Relaxed point defects in BaSiAg2S4 (I-42m)

Each is one defect in a periodic cell, named by the atoms that it adds and removes. Nearby atoms may have rearranged, and its site needn't be the most stable one. Unless it was free, the lattice is the bulk crystal's, which may come from another functional.

One S vacancy (Ag12Ba6S23Si6, charge +2), loosely relaxed in r2SCAN:
47
Lattice="-6.759 0 8.0786 -6.759 0 -8.0786 -3.3795 -10.1384 -4.0393" pbc="T T T"
S -8.901 -4.641 -6.959
S -11.355 -8.866 -6.873
Ag -6.812 -3.456 -6.086
Ag -13.566 -10.137 -5.868
Ag -6.643 -10.051 -5.842
Ag -10.084 -6.658 -5.797
S -7.977 -1.22 -5.351
S -7.968 -7.972 -5.259
S -5.484 -5.475 -5.194
S -12.27 -5.577 -5.147
Ba -10.019 -10.103 -3.969
Si -13.557 -6.834 -4
Si -6.739 -6.733 -4.024
Ba -10.15 -3.396 -4.048
Si -7.103 -0.323 -3.739
S -5.47 -1.163 -2.87
S -5.472 -8.017 -2.849
S -14.796 -5.605 -2.762
S -8.005 -5.528 -2.826
S -12.373 -8.091 -2.745
Ag -3.532 -6.535 -2.552
Ag -6.799 -10.121 -2.093
Ag -13.551 -3.382 -2.036
Ag -10.17 -6.769 -1.94
Ag -6.811 -3.375 -1.908
S -8.858 -8.861 -1.188
S -11.383 -4.6 -1.227
S -4.672 -4.545 -1.249
S -2.158 -2.11 -1.232
S -8.876 -2.084 -1.142
Ba -13.486 -6.743 0.022
Ba -6.746 -6.717 -0.004
Si -10.151 -3.374 0.004
Si -3.4 -3.361 -0.027
S -11.35 -8.887 1.151
S -8.908 -4.609 1.202
S -4.591 -2.155 1.247
S -11.438 -2.134 1.197
Ag -9.942 -0.203 1.469
Ag -10.158 -6.741 1.988
Ag -6.723 -3.452 2.064
S -8.012 -7.994 2.79
S -7.921 -1.273 2.797
Ba -10.124 -10.133 3.925
Ba -10.09 -3.297 4.004
Si -6.72 -0.009 4.01
S -5.496 -1.259 5.225

One S vacancy (Ag12Ba6S23Si6, charge -2), relaxed in r2SCAN:
47
Lattice="-6.759 0 8.0786 -6.759 0 -8.0786 -3.3795 -10.1384 -4.0393" pbc="T T T"
Ag -10.05 -7.421 -9.315
Si -9.872 -9.814 -8.302
Ba -6.88 -6.826 -8.108
S -8.853 -4.501 -6.865
S -11.375 -9.001 -6.798
Ag -6.803 -10.07 -6.473
Ag -10.078 -6.761 -6.518
Ag -6.734 -3.267 -6.056
S -8.032 -7.984 -5.26
S -5.548 -5.514 -5.289
S -7.843 -1.052 -5.334
S -12.255 -5.52 -5.188
Si -6.768 -6.76 -4.068
Ba -10.039 -3.35 -4.067
Si -13.524 -6.777 -3.991
Ba -3.417 -3.379 -4.028
S -5.487 -7.978 -2.883
S -12.356 -8.08 -2.785
S -14.841 -5.603 -2.81
S -7.981 -5.533 -2.808
S -5.58 -1.235 -2.834
Ag -13.566 -3.462 -2.153
Ag -10.137 -0.034 -2.17
Ag -6.707 -3.369 -2.08
Ag -10.218 -6.796 -1.986
Ag -14.278 -9.94 -1.278
S -2.126 -2.096 -1.262
S -8.864 -8.891 -1.228
S -11.399 -4.632 -1.205
S -4.565 -4.627 -1.232
S -8.913 -2.191 -1.217
Ba -6.656 -6.77 0.009
Si -10.142 -3.395 0.003
Si -3.369 -3.332 -0.046
Ba -6.791 -0.017 -0.049
S -11.315 -8.898 1.19
S -8.881 -4.623 1.211
S -11.326 -2.107 1.214
S -4.596 -2.107 1.195
Ag -10.123 -6.738 1.927
Ag -3.304 -0.006 1.933
Ag -6.736 -3.369 2.33
S -7.976 -7.995 2.817
S -8.011 -1.211 2.774
Ba -10.106 -10.118 4.002
Si -6.741 -0.013 3.976
S -5.509 -1.268 5.198

One S vacancy (Ag12Ba6S23Si6, charge +1, atomic moments summing to 0.5 μB), relaxed in r2SCAN:
47
Lattice="-6.759 0 8.0786 -6.759 0 -8.0786 -3.3795 -10.1384 -4.0393" pbc="T T T"
Si -10.148 -10.104 -8.103
Ba -6.748 -6.769 -8.033
S -11.372 -8.866 -6.884
S -8.933 -4.671 -6.921
Ag -6.729 -10.13 -6.045
Ag -10.153 -6.763 -6.044
Ag -6.867 -3.41 -5.953
Ag -13.516 -10.123 -5.907
S -7.976 -1.206 -5.304
S -7.958 -7.981 -5.242
S -5.505 -5.461 -5.199
S -12.281 -5.55 -5.108
Ba -10.033 -10.129 -4.052
Si -13.567 -6.82 -3.991
Si -6.749 -6.733 -4.018
Ba -10.127 -3.383 -4.03
S -5.477 -1.176 -2.891
S -12.367 -8.088 -2.753
S -5.489 -8.006 -2.827
S -7.999 -5.527 -2.802
S -14.807 -5.618 -2.728
Ag -3.524 -6.582 -2.504
Ag -13.529 -3.383 -1.989
Ag -6.789 -3.323 -2.001
Ag -10.162 -6.774 -1.937
S -4.677 -4.546 -1.251
S -8.865 -8.875 -1.189
S -11.393 -4.624 -1.197
S -8.889 -2.111 -1.165
S -2.13 -2.14 -1.194
Ba -6.731 -6.722 0.026
Si -10.144 -3.384 0.011
Si -3.401 -3.38 -0.015
S -11.368 -8.91 1.176
S -8.912 -4.62 1.218
S -4.603 -2.164 1.24
S -11.423 -2.142 1.206
Ag -9.969 -0.183 1.472
Ag -10.18 -6.754 2.076
Ag -6.734 -3.448 2.075
Ag -3.394 -0.026 2.092
S -8.026 -8.001 2.815
S -7.919 -1.265 2.795
Ba -10.103 -3.281 4.028
Si -6.724 -0.013 4.026
S -5.495 -1.251 5.248
Ba -6.788 -0.018 8.026

One S vacancy (Ag12Ba6S23Si6, charge -1, atomic moments summing to 0.5 μB), relaxed in r2SCAN:
47
Lattice="-6.759 0 8.0786 -6.759 0 -8.0786 -3.3795 -10.1384 -4.0393" pbc="T T T"
Ag -8.226 -9.047 -9.602
Ag -9.988 -6.825 -9.633
S -11.27 -8.982 -6.98
S -8.886 -4.57 -6.853
Ag -9.94 -6.87 -6.772
Ag -13.458 -10.062 -6.069
Ag -6.677 -3.401 -5.979
S -7.951 -1.293 -5.286
S -7.937 -7.983 -5.244
S -5.433 -5.541 -5.193
S -12.191 -5.728 -5.093
Si -6.565 -0.036 -4.221
Ba -10.04 -3.422 -4.071
Ba -10.227 -10.092 -4.049
Si -13.615 -6.87 -3.958
Si -6.676 -6.793 -4.003
S -5.406 -8.028 -2.806
S -7.91 -5.562 -2.781
S -5.506 -1.286 -2.796
S -12.769 -8.289 -2.613
Ag -13.508 -3.361 -2.516
Ag -6.793 -3.365 -2.148
Ag -3.428 -0.033 -1.804
Ag -10 -6.693 -1.443
S -8.907 -8.892 -1.273
S -11.327 -4.611 -1.321
S -4.605 -4.566 -1.23
S -8.905 -2.111 -1.231
S -2.099 -2.148 -1.233
Ba -13.491 -0.079 -0.067
Ba -6.602 -6.784 0.037
Si -10.135 -3.367 -0.029
Si -3.375 -3.342 -0.013
Ba -13.417 -6.572 0.057
S -8.876 -4.64 1.143
S -11.385 -8.984 1.151
S -11.36 -2.159 1.179
S -4.614 -2.133 1.222
Ag -10.147 -6.797 1.646
Ag -3.308 -0.026 1.665
Ag -6.717 -3.562 2.559
S -7.925 -1.324 2.741
S -8.06 -7.993 2.764
Ba -10.155 -3.305 3.999
Si -6.751 -0.051 3.955
S -8.054 -5.488 5.227
S -5.438 -1.229 5.175

One S vacancy (Ag12Ba6S23Si6, charge -3, atomic moments summing to 0.5 μB), loosely relaxed in r2SCAN:
47
Lattice="-6.759 0 8.0786 -6.759 0 -8.0786 -3.3795 -10.1384 -4.0393" pbc="T T T"
Ag -7.816 -9.731 -9.3
Ag -9.874 -7.686 -9.327
Si -10.122 -10.063 -8.218
Ba -6.769 -6.73 -8.092
Ba -6.77 -0.016 -8.056
S -8.839 -4.433 -6.924
S -11.476 -9.065 -6.772
Ag -6.865 -10.011 -6.692
Ag -9.982 -6.811 -6.745
Ag -6.697 -3.276 -6.25
S -8.017 -7.978 -5.313
S -5.52 -5.499 -5.258
S -8.07 -1.255 -5.266
S -12.214 -5.542 -5.247
Ba -10.155 -10.123 -4.067
Si -6.752 -6.783 -4.097
Ba -10.055 -3.399 -4.059
Si -13.472 -6.747 -3.984
Ba -3.434 -3.277 -4.03
S -5.464 -7.988 -2.896
S -12.272 -8.012 -2.775
S -7.975 -5.566 -2.831
S -14.78 -5.544 -2.819
S -5.688 -1.306 -2.79
Ag -13.583 -3.399 -2.242
Ag -6.725 -10.102 -2.143
Ag -10.15 -6.762 -2.082
Ag -10.196 -0.065 -2.006
Ag -6.786 -3.423 -1.933
S -4.589 -4.546 -1.275
S -2.178 -2.009 -1.312
S -8.822 -8.873 -1.176
S -11.362 -4.6 -1.205
S -8.896 -2.184 -1.145
Si -3.382 -3.275 -0.088
Ba -6.524 -6.769 -0.011
Si -10.138 -3.397 0.047
S -11.247 -8.898 1.244
S -11.319 -2.079 1.243
S -4.61 -2.09 1.18
S -8.881 -4.622 1.255
Ag -10.079 -6.748 1.929
Ag -6.692 -3.387 2.417
S -7.917 -1.22 2.78
S -7.96 -7.996 2.895
Si -6.696 -0.007 4.013
S -5.484 -1.279 5.243

One Ag vacancy (Ag11Ba6S24Si6, charge -1), loosely relaxed in r2SCAN:
47
Lattice="-6.759 0 8.0786 -6.759 0 -8.0786 -3.3795 -10.1384 -4.0393" pbc="T T T"
Ba -10.114 -10.082 -12.073
S -8.892 -8.896 -9.323
Ba -6.836 -6.752 -8.121
S -11.354 -8.917 -6.907
S -8.923 -4.609 -6.903
Ag -13.51 -10.087 -6.081
Ag -10.141 -6.766 -6.06
Ag -6.781 -3.401 -6.056
S -8.019 -7.993 -5.272
S -12.247 -5.51 -5.264
S -5.538 -5.539 -5.247
S -7.973 -1.256 -5.24
Si -6.702 -0.013 -4.068
Ba -10.143 -10.121 -4.041
Si -6.759 -6.798 -4.031
Si -13.514 -6.712 -4.031
Ba -3.409 -3.459 -3.986
Ba -10.108 -3.374 -4.04
S -12.278 -7.993 -2.856
S -5.503 -7.992 -2.821
S -14.752 -5.511 -2.812
S -8 -5.537 -2.841
S -5.525 -1.261 -2.811
Ag -6.732 -10.103 -2.262
Ag -13.522 -3.382 -2.236
Ag -10.153 -6.76 -2.035
Ag -3.402 -0.013 -2.01
Ag -6.786 -3.385 -1.805
S -8.906 -8.882 -1.18
S -11.368 -4.623 -1.209
S -4.639 -4.6 -1.216
S -8.915 -2.122 -1.181
S -2.132 -2.113 -1.177
Si -10.146 -10.115 0.013
Ba -6.683 -6.771 -0.046
Si -10.148 -3.394 0.014
Si -3.417 -3.361 -0.024
S -11.391 -8.892 1.227
S -8.875 -4.631 1.197
S -11.379 -2.175 1.231
S -4.6 -2.103 1.247
Ag -10.146 -6.75 1.961
Ag -6.756 -3.372 2.012
Ag -10.16 -0.019 2.265
S -7.984 -7.957 2.822
S -8.012 -1.234 2.858
S -5.518 -1.231 5.254

One Ba vacancy (Ag12Ba5S24Si6, charge -2), relaxed in r2SCAN:
47
Lattice="-6.759 0 8.0786 -6.759 0 -8.0786 -3.3795 -10.1384 -4.0393" pbc="T T T"
S -8.871 -8.856 -9.12
Si -10.131 -10.135 -8.002
S -8.89 -4.628 -6.885
S -11.406 -8.934 -6.779
Ag -6.816 -3.241 -6.184
Ag -10.141 -6.785 -6.094
Ag -6.626 -10.08 -5.935
S -7.988 -7.975 -5.216
S -12.263 -5.48 -5.246
S -5.531 -5.489 -5.237
S -8.007 -1.246 -5.11
Si -13.532 -6.746 -4.084
Ba -10.124 -10.137 -4.046
Si -6.731 -6.751 -4.006
Ba -10.125 -3.352 -4.047
S -12.285 -7.989 -2.876
S -5.502 -7.996 -2.829
S -14.726 -5.498 -2.839
S -7.992 -5.485 -2.832
S -5.473 -1.232 -2.767
Ag -13.706 -10.063 -2.253
Ag -3.307 -6.876 -2.128
Ag -10.137 -6.77 -2.01
Ag -6.721 -3.365 -2.042
Ag -13.471 -3.262 -1.925
Ag -10.337 -0.089 -1.788
S -8.87 -8.915 -1.293
S -4.6 -4.683 -1.209
S -11.374 -4.616 -1.212
S -8.898 -2.144 -1.166
S -2.125 -2.148 -1.215
Si -10.148 -10.135 -0.089
Si -3.361 -3.395 -0.053
Ba -6.749 -6.828 -0.012
Ba -13.504 -6.748 0.003
Si -10.132 -3.402 0.037
S -11.403 -8.88 1.056
S -8.901 -4.7 1.189
S -11.361 -2.18 1.241
S -4.604 -2.165 1.172
Ag -3.23 -0.072 1.785
Ag -6.804 -3.36 2.005
Ag -10.226 -6.893 2.192
S -8.039 -1.211 2.736
S -8.003 -7.98 2.804
Ba -10.125 -3.373 4.046
S -5.508 -1.273 5.073

One Si vacancy (Ag12Ba6S24Si5, charge -4), relaxed in r2SCAN:
47
Lattice="-6.759 0 8.0786 -6.759 0 -8.0786 -3.3795 -10.1384 -4.0393" pbc="T T T"
S -8.742 -8.831 -9.184
Ba -6.753 -0.022 -7.606
S -11.542 -8.812 -6.905
S -8.953 -4.715 -6.834
Ag -10.183 -6.853 -6.568
Ag -13.545 -10.083 -6.389
Ag -6.732 -3.303 -5.583
S -7.927 -7.987 -5.302
S -12.379 -5.412 -5.301
S -5.505 -5.506 -5.21
S -8.188 -1.388 -5.217
Ba -10.182 -3.375 -4.119
Si -6.752 -6.793 -4.036
Si -13.521 -6.673 -4.046
S -12.185 -7.941 -2.968
S -5.352 -1.395 -2.875
S -5.572 -7.99 -2.768
S -7.994 -5.518 -2.839
S -14.671 -5.427 -2.783
Ag -6.784 -3.316 -2.49
Ag -10.133 -6.714 -2.265
Ag -3.373 -0.061 -2.32
Ag -13.458 -3.325 -1.919
Ag -13.499 -10.069 -1.68
Ag -3.301 -6.853 -1.538
S -4.549 -4.713 -1.279
S -8.973 -2.171 -1.282
S -8.91 -8.875 -1.243
S -11.387 -4.635 -1.182
S -2.041 -2.175 -1.073
Ba -6.768 -0.008 -0.45
Si -10.136 -10.096 -0.016
Ba -13.516 -6.786 -0.05
Si -3.375 -3.455 -0.016
Si -10.143 -3.378 -0.009
Ba -6.746 -6.786 0.058
S -4.708 -2.192 1.06
S -11.356 -8.903 1.246
S -8.897 -4.64 1.159
S -11.313 -2.179 1.273
Ag -6.832 -3.315 1.885
Ag -10.151 -6.736 2.262
Ag -3.414 -0.066 2.303
S -7.979 -1.175 2.777
S -8.094 -7.95 2.962
Ba -10.08 -3.354 4.105
S -5.531 -1.202 5.239

One Si vacancy (Ag12Ba6S24Si5, charge -3, atomic moments summing to 0.7 μB), loosely relaxed in r2SCAN:
47
Lattice="-6.759 0 8.0786 -6.759 0 -8.0786 -3.3795 -10.1384 -4.0393" pbc="T T T"
Ag -9.975 -6.82 -9.6
S -8.79 -8.912 -9.097
Ba -6.793 -0.049 -7.682
S -11.563 -8.806 -6.861
S -8.992 -4.737 -6.898
Ag -10.196 -6.855 -6.652
Ag -13.564 -10.123 -6.426
Ag -6.742 -3.335 -5.618
S -7.919 -7.98 -5.259
S -8.178 -1.414 -5.266
S -5.492 -5.491 -5.2
S -12.424 -5.415 -5.227
Ba -10.173 -10.106 -4.429
Ba -10.175 -3.39 -4.129
Si -6.726 -6.78 -4.008
Si -13.556 -6.732 -4.022
S -5.369 -1.28 -2.964
S -12.204 -7.959 -2.924
S -7.969 -5.499 -2.823
S -5.514 -7.958 -2.736
S -14.751 -5.535 -2.722
Ag -6.693 -3.287 -2.504
Ag -3.359 -0.033 -2.331
Ag -10.125 -6.713 -2.23
Ag -13.499 -3.395 -1.868
Ag -13.514 -10.056 -1.683
S -4.581 -4.654 -1.342
S -8.933 -2.171 -1.311
S -8.899 -8.875 -1.233
S -11.386 -4.631 -1.197
S -2.056 -2.166 -1.113
Si -10.127 -10.11 -0.01
Ba -13.454 -6.805 0.013
Si -10.134 -3.358 -0.036
Si -3.399 -3.421 -0.046
Ba -6.76 -6.771 0.073
S -4.719 -2.177 1.052
S -8.902 -4.622 1.151
S -11.311 -2.156 1.24
S -11.331 -8.914 1.272
Ag -6.824 -3.316 1.894
Ag -10.131 -6.716 2.214
Ag -3.389 -0.029 2.39
S -7.976 -1.158 2.759
S -8.112 -7.999 2.971
Ba -10.037 -3.333 4.053
S -5.547 -1.25 5.23

One interstitial S atom (Ag12Ba6S25Si6, charge -2), loosely relaxed in r2SCAN:
49
Lattice="-6.759 0 8.0786 -6.759 0 -8.0786 -3.3795 -10.1384 -4.0393" pbc="T T T"
S -8.704 -8.93 -9.287
S -10.965 -8.826 -6.76
S -8.853 -4.501 -6.815
Ag -10.062 -6.592 -6.491
Ag -6.821 -10.133 -5.532
Ag -6.567 -3.503 -5.535
S -12.317 -5.542 -5.286
S -7.604 -1.325 -5.344
S -7.968 -7.937 -5.209
S -5.405 -5.615 -5.227
Si -13.548 -6.772 -4.079
Ba -10.112 -2.991 -4.058
Ba -10.131 -10.116 -4.039
Si -6.695 -6.783 -3.988
S -10.076 -0.022 -4.035
Si -6.552 -0.03 -4.019
S -5.452 -8.094 -2.869
S -12.293 -7.972 -2.883
S -14.824 -5.609 -2.827
S -7.911 -5.562 -2.756
S -5.385 -1.293 -2.756
Ag -6.718 -3.4 -2.387
Ag -3.436 -6.924 -1.563
Ag -10.266 -6.635 -1.601
Ag -10.141 -0.05 -1.546
S -9.247 -8.829 -1.298
S -11.389 -4.496 -1.315
S -4.58 -4.721 -1.211
S -2.191 -2.161 -1.185
S -8.782 -2.169 -1.137
Ba -6.739 -7.179 0.003
Ba -13.505 -6.701 0.011
Si -10.08 -3.425 -0.026
Si -3.417 -3.415 -0.009
Ba -13.515 -0.072 -0.004
S -4.748 -2.219 1.132
S -11.539 -8.942 1.231
S -8.894 -4.74 1.152
S -11.312 -2.213 1.188
Ag -10.148 -0.005 1.482
Ag -10.105 -6.898 1.569
Ag -3.536 -0.038 1.554
Ag -6.845 -3.411 2.333
S -8.135 -1.255 2.746
S -8.075 -8.043 2.883
Ba -10.124 -3.417 4.035
Si -6.952 -0.021 4.013
S -5.874 -1.332 5.304
Ag -6.957 -3.477 5.49

One interstitial S atom (Ag12Ba6S25Si6, charge -1, atomic moments summing to 0.7 μB), loosely relaxed in r2SCAN:
49
Lattice="-6.759 0 8.0786 -6.759 0 -8.0786 -3.3795 -10.1384 -4.0393" pbc="T T T"
S -8.714 -8.915 -9.298
S -11.047 -8.857 -6.808
S -8.852 -4.537 -6.826
Ag -10.094 -6.629 -6.476
Ag -6.631 -3.475 -5.58
S -12.302 -5.533 -5.29
S -7.681 -1.276 -5.311
S -7.99 -7.947 -5.223
S -5.442 -5.595 -5.222
Si -13.525 -6.766 -4.071
Ba -10.119 -3.208 -4.051
Ba -10.13 -10.134 -4.049
Si -6.726 -6.777 -4
S -10.114 -0.112 -4.013
Si -6.541 -0.019 -4.026
S -5.478 -8.077 -2.856
S -12.271 -7.981 -2.882
S -14.793 -5.589 -2.83
S -7.936 -5.552 -2.76
S -5.392 -1.296 -2.773
Ag -13.652 -3.448 -2.535
Ag -6.721 -3.4 -2.385
Ag -3.421 -6.894 -1.577
Ag -10.252 -6.651 -1.634
Ag -10.135 -0.048 -1.46
Ag -3.43 -0.004 -1.525
S -9.198 -8.84 -1.282
S -11.404 -4.521 -1.286
S -4.581 -4.707 -1.212
S -2.152 -2.168 -1.198
S -8.81 -2.18 -1.139
Ba -6.75 -7.056 -0.006
Ba -13.502 -6.702 0.003
Si -10.105 -3.425 -0.006
Si -3.391 -3.417 -0.017
Ba -13.509 -0.051 -0.008
S -4.698 -2.209 1.146
S -11.527 -8.929 1.233
S -8.897 -4.73 1.163
S -11.339 -2.211 1.213
Ag -10.142 -0.01 1.522
Ag -3.49 -0.031 1.509
Ag -10.13 -6.87 1.586
Ag -6.827 -3.401 2.338
S -8.121 -1.261 2.752
S -8.038 -8.031 2.853
Ba -10.121 -3.439 4.037
Si -6.955 -0.005 4.005
S -5.796 -1.282 5.262

One interstitial Ag atom (Ag13Ba6S24Si6, charge +1), relaxed in r2SCAN:
49
Lattice="-6.759 0 8.0786 -6.759 0 -8.0786 -3.3795 -10.1384 -4.0393" pbc="T T T"
S -8.894 -8.934 -9.289
Ba -6.762 -0.013 -8.075
S -11.41 -8.947 -6.88
S -8.871 -4.665 -6.908
Ag -10.158 -6.788 -6.357
Ag -6.79 -3.406 -5.801
S -8.03 -8.013 -5.273
S -12.265 -5.544 -5.249
S -5.517 -5.542 -5.247
S -8.039 -1.244 -5.24
Si -6.769 -6.782 -4.068
Si -13.497 -6.783 -4.027
Ba -10.126 -3.537 -4.043
Ag -10.124 -0.001 -4.031
Si -6.745 -0.03 -4.043
S -5.535 -8.026 -2.851
S -12.233 -8.027 -2.829
S -14.738 -5.564 -2.819
S -7.997 -5.558 -2.824
S -5.516 -1.274 -2.837
Ag -6.757 -3.413 -2.428
Ag -13.501 -3.411 -2.283
Ag -10.141 -6.784 -1.782
Ag -3.394 -0.03 -1.752
Ag -3.376 -6.794 -1.708
S -4.588 -4.63 -1.264
S -8.842 -8.925 -1.174
S -11.397 -4.646 -1.187
S -8.901 -2.197 -1.179
S -2.095 -2.164 -1.233
Ag -10.176 -0.067 -1.208
Ba -13.503 -6.799 0.001
Ba -6.748 -6.618 -0.004
Si -10.163 -3.421 0.029
Si -3.341 -3.42 -0.037
Ba -6.755 -0.058 -0.013
S -11.362 -8.945 1.227
S -8.92 -4.65 1.249
S -11.398 -2.174 1.247
S -4.593 -2.2 1.189
Ag -3.427 -0.018 1.224
Ag -10.157 -6.793 1.721
Ag -10.141 -0.023 1.75
Ag -6.774 -3.407 2.353
S -7.966 -8.018 2.82
S -7.983 -1.248 2.815
Ba -10.116 -3.415 4.036
Si -6.757 -0.027 4.041
S -5.466 -1.266 5.223

One interstitial Ba atom (Ag12Ba7S24Si6, charge +2), loosely relaxed in r2SCAN:
49
Lattice="-6.759 0 8.0786 -6.759 0 -8.0786 -3.3795 -10.1384 -4.0393" pbc="T T T"
S -8.777 -8.865 -9.309
Ba -13.451 -10.128 -8.126
S -11.105 -8.859 -6.818
S -8.785 -4.6 -6.809
Ag -10.09 -6.658 -6.566
Ag -6.585 -3.517 -5.674
S -12.31 -5.517 -5.323
S -7.696 -1.32 -5.235
S -7.924 -8.066 -5.101
S -5.394 -5.636 -5.149
Si -13.525 -6.827 -4.142
Ba -3.484 -10.028 -4
Ba -10.134 -3.704 -4.047
Si -6.523 -0.002 -4.021
Si -6.695 -6.789 -3.931
Ag -7.063 -9.904 -3.339
S -12.237 -7.999 -2.948
S -14.822 -5.657 -2.937
S -7.942 -5.493 -2.789
S -5.369 -1.247 -2.755
S -5.543 -7.996 -2.567
Ag -6.688 -3.361 -2.494
Ag -13.593 -3.533 -2.381
Ag -13.483 -10.088 -2.062
Ag -3.255 -0.073 -2.056
Ag -10.208 -6.697 -1.68
Ag -3.372 -6.696 -1.592
S -8.969 -2.16 -1.397
S -9.09 -8.866 -1.288
S -11.456 -4.609 -1.236
S -2 -2.156 -1.155
S -4.545 -4.499 -1.125
Ag -10.42 -0.202 -0.816
Si -10.193 -3.348 -0.082
Ba -13.495 -6.743 0.006
Ba -6.768 -6.387 -0.011
Ba -6.853 -0.11 -0.037
Si -3.257 -3.309 0.082
S -11.396 -2.057 1.094
S -11.419 -8.86 1.195
S -8.968 -4.529 1.192
S -4.423 -2.043 1.377
Ag -10.075 -6.747 1.661
Ag -6.775 -3.373 2.464
S -7.902 -8.088 2.609
S -8.072 -1.263 2.786
Si -6.89 -0.007 4.015
Ba -10.106 -3.412 4.068
S -5.707 -1.297 5.251

One interstitial Ba atom (Ag12Ba7S24Si6, charge +1, atomic moments summing to 0.5 μB), relaxed in r2SCAN:
49
Lattice="-6.759 0 8.0786 -6.759 0 -8.0786 -3.3795 -10.1384 -4.0393" pbc="T T T"
S -8.761 -8.879 -9.28
Ba -13.463 -10.101 -8.062
S -11.094 -8.856 -6.799
S -8.775 -4.616 -6.828
Ag -10.104 -6.651 -6.538
Ag -6.606 -3.548 -5.714
S -12.305 -5.451 -5.342
S -5.403 -5.679 -5.154
S -7.702 -1.318 -5.216
S -7.926 -8.111 -5.099
Si -13.528 -6.768 -4.178
Ba -3.362 -10.042 -3.996
Ba -10.102 -3.707 -4.04
Si -6.522 -0.014 -3.998
Si -6.683 -6.846 -3.934
Ag -7.065 -9.944 -3.327
S -12.217 -7.881 -2.948
S -7.929 -5.54 -2.813
S -5.381 -1.264 -2.727
S -5.53 -8.031 -2.553
Ag -13.595 -3.539 -2.374
Ag -6.718 -3.38 -2.434
Ag -13.492 -10.059 -2.124
Ag -3.248 -0.082 -2.048
Ag -10.152 -6.675 -1.711
Ag -3.369 -6.724 -1.602
S -8.975 -2.22 -1.448
S -9.104 -8.881 -1.29
S -11.453 -4.618 -1.249
S -4.53 -4.509 -1.142
S -1.993 -2.147 -1.132
Ag -10.334 -0.151 -0.793
Si -10.208 -3.349 -0.081
Ba -13.471 -6.749 -0.015
Ba -6.786 -6.376 -0.012
Ba -6.949 -0.097 -0.014
Si -3.259 -3.317 0.08
S -11.412 -8.853 1.22
S -8.954 -4.504 1.177
S -11.453 -2.165 1.151
S -4.436 -2.078 1.388
Ag -10.055 -6.719 1.686
Ag -6.783 -3.314 2.418
S -7.903 -7.977 2.542
S -8.125 -1.237 2.805
Ba -10.132 -3.418 4.033
Si -6.908 -0.003 4.025
S -8.09 -5.633 5.122
S -5.728 -1.303 5.248

One interstitial Si atom (Ag12Ba6S24Si7, charge +4), loosely relaxed in r2SCAN:
49
Lattice="-6.759 0 8.0786 -6.759 0 -8.0786 -3.3795 -10.1384 -4.0393" pbc="T T T"
S -8.987 -8.861 -9.493
Si -11.258 -8.694 -9.475
S -11.368 -8.74 -7.207
S -8.82 -4.636 -6.918
Ag -6.631 -3.625 -6.38
Ag -10.134 -6.697 -6.073
Ag -6.673 -10.072 -5.681
S -8.005 -0.839 -5.426
S -8.032 -7.96 -5.304
S -12.221 -5.566 -5.164
S -5.4 -5.603 -5.169
Si -6.835 -6.671 -4.118
Ba -10.086 -3.422 -4.053
Si -13.482 -6.834 -4.011
Si -6.594 -0.098 -3.982
S -5.735 -8.443 -3.112
S -12.297 -8.082 -2.771
S -7.965 -5.553 -2.773
S -14.683 -5.506 -2.828
S -5.477 -1.25 -2.745
Ag -13.502 -3.312 -2.464
Ag -6.79 -3.394 -2.121
Ag -10.21 -6.701 -1.768
Ag -3.153 -6.544 -1.712
Ag -10.131 -0.049 -1.688
S -11.378 -4.554 -1.256
S -2.178 -2.166 -1.266
S -8.914 -8.779 -1.153
S -4.638 -4.684 -1.228
S -8.844 -2.106 -1.14
Ba -13.378 -0.215 -0.321
Ba -13.35 -6.767 -0.014
Si -10.144 -3.385 0.004
Si -3.351 -3.415 -0.033
Ba -6.952 -6.522 0.136
Ba -6.739 -0.011 0.112
S -11.362 -8.954 1.208
S -4.702 -2.349 1.196
S -11.419 -2.162 1.238
S -8.972 -4.596 1.293
Ag -10.021 -0.138 1.556
Ag -10.095 -6.837 1.808
Ag -3.84 -0.203 1.897
Ag -6.808 -3.469 2.461
S -7.941 -8.036 2.807
S -7.958 -1.262 2.789
Ba -10.11 -3.378 4.03
Si -6.748 -0.001 3.991
S -5.4 -1.26 5.071

S in place of one Ag atom (Ag11Ba6S25Si6, charge +1), relaxed in r2SCAN:
48
Lattice="-6.759 0 8.0786 -6.759 0 -8.0786 -3.3795 -10.1384 -4.0393" pbc="T T T"
S -9.021 -8.861 -9.518
Si -10.255 -10.065 -8.089
Ba -6.746 -6.759 -8.025
S -8.931 -4.64 -6.928
S -11.376 -8.815 -6.84
Ag -6.722 -10.111 -6.041
Ag -10.105 -6.723 -6.005
Ag -6.831 -3.399 -6.03
Ag -13.534 -10.123 -5.85
S -8.042 -1.191 -5.274
S -7.953 -7.98 -5.17
S -5.473 -5.508 -5.182
S -12.263 -5.505 -5.12
Si -13.523 -6.785 -3.983
Si -6.74 -6.7 -3.986
Ba -10.116 -3.379 -4.022
Ba -3.363 -3.37 -4.013
S -5.462 -1.073 -3
S -12.292 -8.047 -2.777
S -7.968 -5.481 -2.776
S -5.588 -8.099 -2.739
S -14.761 -5.604 -2.695
S -3.343 -7.271 -2.262
Ag -10.128 -6.723 -2.034
Ag -13.54 -3.362 -2.02
Ag -6.749 -3.207 -1.902
S -4.705 -4.508 -1.288
S -8.889 -8.843 -1.179
S -11.4 -4.607 -1.209
S -8.897 -2.105 -1.16
S -2.155 -2.13 -1.2
Ba -6.709 -6.671 0.03
Si -10.157 -3.387 0.012
Si -3.444 -3.378 -0.035
Ba -6.667 -0.004 0.012
S -11.372 -8.893 1.175
S -8.918 -4.624 1.213
S -11.422 -2.155 1.216
S -4.64 -2.179 1.247
Ag -9.967 -0.148 1.513
Ag -10.137 -6.772 1.93
Ag -6.776 -3.431 2.134
Ag -3.515 -0.094 2.174
S -7.971 -7.967 2.814
S -7.954 -1.263 2.828
Si -6.737 -0.001 4.023
S -5.489 -1.236 5.228
Ba -6.784 -0.011 7.963
